Relaxed structures from a DFT study of gaseous PtBr3; name: platinum tribromide

They can include metastable forms and fragments. An ion may have rearranged or come apart. Learned potentials proposed many of the starting structures.

The neutral form of PtBr3 (3 Br and 1 Pt atoms, doublet), relaxed in ωB97X-D3(BJ):
4
pbc="F F F"
Pt 0.116 -0.27 0.406
Br -0.475 0.84 -1.567
Br -1.968 0.009 1.387
Br 2.327 -0.579 -0.226

The cation of PtBr3 (3 Br and 1 Pt atoms, charge +1, singlet), relaxed in ωB97X-D3(BJ):
4
pbc="F F F"
Pt 0.164 0.571 0.229
Br -0.61 0.702 -1.906
Br -1.475 -0.4 1.472
Br 1.921 -0.873 0.206

The anion of PtBr3 (3 Br and 1 Pt atoms, charge -1, singlet), relaxed in ωB97X-D3(BJ):
4
pbc="F F F"
Pt 0.343 -0.297 0.057
Br -0.035 -0.67 2.403
Br 1.104 -0.26 -2.224
Br -1.413 1.227 -0.237
